Relaxed structures: Ir(111) on Al2O3(100) (β-gallia structure)

The metal film is strained to fit the substrate, and the learned potential PET-MAD placed it. DFT then relaxed the substrate's upper half and the film's two nearest planes, with the rest of the film rigid.

The substrate's slab alone (40 Al and 60 O atoms), relaxed in r2SCAN+rVV10:
100
Lattice="0 5.6114 0 -14.5241 0 0 0 0 29.7748" pbc="T T F"
O -11.619 0.238 5.529
O -8.714 0.238 5.529
O -5.81 0.238 5.529
O -2.905 0.238 5.529
O 0 0.238 5.529
O -11.619 2.686 5.5
O -8.714 2.686 5.5
O -5.81 2.686 5.5
O -2.905 2.686 5.5
O 0 2.686 5.5
Al -13.072 1.467 5.748
Al -10.167 1.467 5.748
Al -7.262 1.467 5.748
Al -4.357 1.467 5.748
Al -1.452 1.467 5.748
Al -11.62 4.261 6.349
Al -8.715 4.261 6.349
Al -5.81 4.261 6.349
Al -2.905 4.261 6.349
Al 0 4.261 6.349
O -13.072 4.24 7.364
O -10.167 4.24 7.364
O -7.262 4.24 7.364
O -4.357 4.24 7.364
O -1.453 4.24 7.364
O -13.072 1.496 7.563
O -10.167 1.496 7.563
O -7.262 1.496 7.563
O -4.357 1.496 7.563
O -1.453 1.496 7.563
Al -11.62 1.459 8.522
Al -8.715 1.459 8.522
Al -5.81 1.459 8.522
Al -2.905 1.459 8.522
Al 0 1.459 8.522
Al -13.072 4.338 9.262
Al -10.167 4.338 9.262
Al -7.262 4.338 9.262
Al -4.357 4.338 9.262
Al -1.452 4.338 9.262
O -11.619 5.516 9.298
O -8.714 5.516 9.298
O -5.81 5.516 9.298
O -2.905 5.516 9.298
O 0 5.516 9.298
O -11.619 2.982 9.437
O -8.714 2.982 9.437
O -5.81 2.982 9.437
O -2.905 2.982 9.437
O 0 2.982 9.437
O -13.072 4.164 11.191
O -10.167 4.164 11.191
O -7.262 4.164 11.191
O -4.357 4.164 11.191
O -1.453 4.164 11.191
O -13.072 1.654 11.305
O -10.167 1.654 11.305
O -7.263 1.654 11.305
O -4.358 1.654 11.305
O -1.453 1.654 11.305
Al -11.62 2.824 11.384
Al -8.715 2.824 11.384
Al -5.81 2.824 11.384
Al -2.905 2.824 11.384
Al -0.001 2.824 11.384
Al -13.071 0.095 12.082
Al -10.166 0.095 12.082
Al -7.262 0.095 12.082
Al -4.357 0.095 12.082
Al -1.452 0.095 12.082
O -11.619 0.058 13.048
O -8.714 0.058 13.048
O -5.809 0.058 13.048
O -2.904 0.058 13.048
O 0 0.058 13.048
O -11.62 2.916 13.268
O -8.715 2.916 13.268
O -5.81 2.916 13.268
O -2.905 2.916 13.268
O -0.001 2.916 13.268
Al -13.072 2.897 14.28
Al -10.167 2.897 14.28
Al -7.263 2.897 14.28
Al -4.358 2.897 14.28
Al -1.453 2.897 14.28
Al -11.62 0.082 14.865
Al -8.715 0.082 14.865
Al -5.81 0.082 14.865
Al -2.905 0.082 14.865
Al 0 0.082 14.865
O -13.072 1.308 15.093
O -10.167 1.308 15.093
O -7.262 1.308 15.093
O -4.357 1.308 15.093
O -1.453 1.308 15.093
O -13.072 4.475 15.118
O -10.167 4.475 15.118
O -7.262 4.475 15.118
O -4.357 4.475 15.118
O -1.453 4.475 15.118

The strained film alone (48 Ir atoms), relaxed in r2SCAN+rVV10:
48
Lattice="0 5.6114 0 -14.5241 0 0 0 0 29.7748" pbc="T T F"
Ir -13.151 0.227 17.535
Ir -8.309 0.227 17.535
Ir -3.468 0.227 17.535
Ir -10.73 1.63 17.535
Ir -5.889 1.63 17.535
Ir -1.047 1.63 17.535
Ir -13.151 3.033 17.535
Ir -8.309 3.033 17.535
Ir -3.468 3.033 17.535
Ir -10.73 4.436 17.535
Ir -5.889 4.436 17.535
Ir -1.047 4.436 17.535
Ir -11.536 0.229 19.666
Ir -6.695 0.229 19.666
Ir -1.853 0.229 19.666
Ir -13.957 1.631 19.666
Ir -9.116 1.631 19.666
Ir -4.274 1.631 19.666
Ir -11.536 3.034 19.666
Ir -6.695 3.034 19.666
Ir -1.853 3.034 19.666
Ir -13.957 4.437 19.666
Ir -9.116 4.437 19.666
Ir -4.274 4.437 19.666
Ir -9.923 0.23 21.814
Ir -5.081 0.23 21.814
Ir -0.24 0.23 21.814
Ir -12.343 1.633 21.814
Ir -7.502 1.633 21.814
Ir -2.661 1.633 21.814
Ir -9.923 3.036 21.814
Ir -5.081 3.036 21.814
Ir -0.24 3.036 21.814
Ir -12.343 4.438 21.814
Ir -7.502 4.438 21.814
Ir -2.661 4.438 21.814
Ir -13.15 0.23 24.028
Ir -8.309 0.23 24.028
Ir -3.468 0.23 24.028
Ir -10.73 1.633 24.028
Ir -5.888 1.633 24.028
Ir -1.047 1.633 24.028
Ir -13.15 3.036 24.028
Ir -8.309 3.036 24.028
Ir -3.468 3.036 24.028
Ir -10.73 4.438 24.028
Ir -5.888 4.438 24.028
Ir -1.047 4.438 24.028
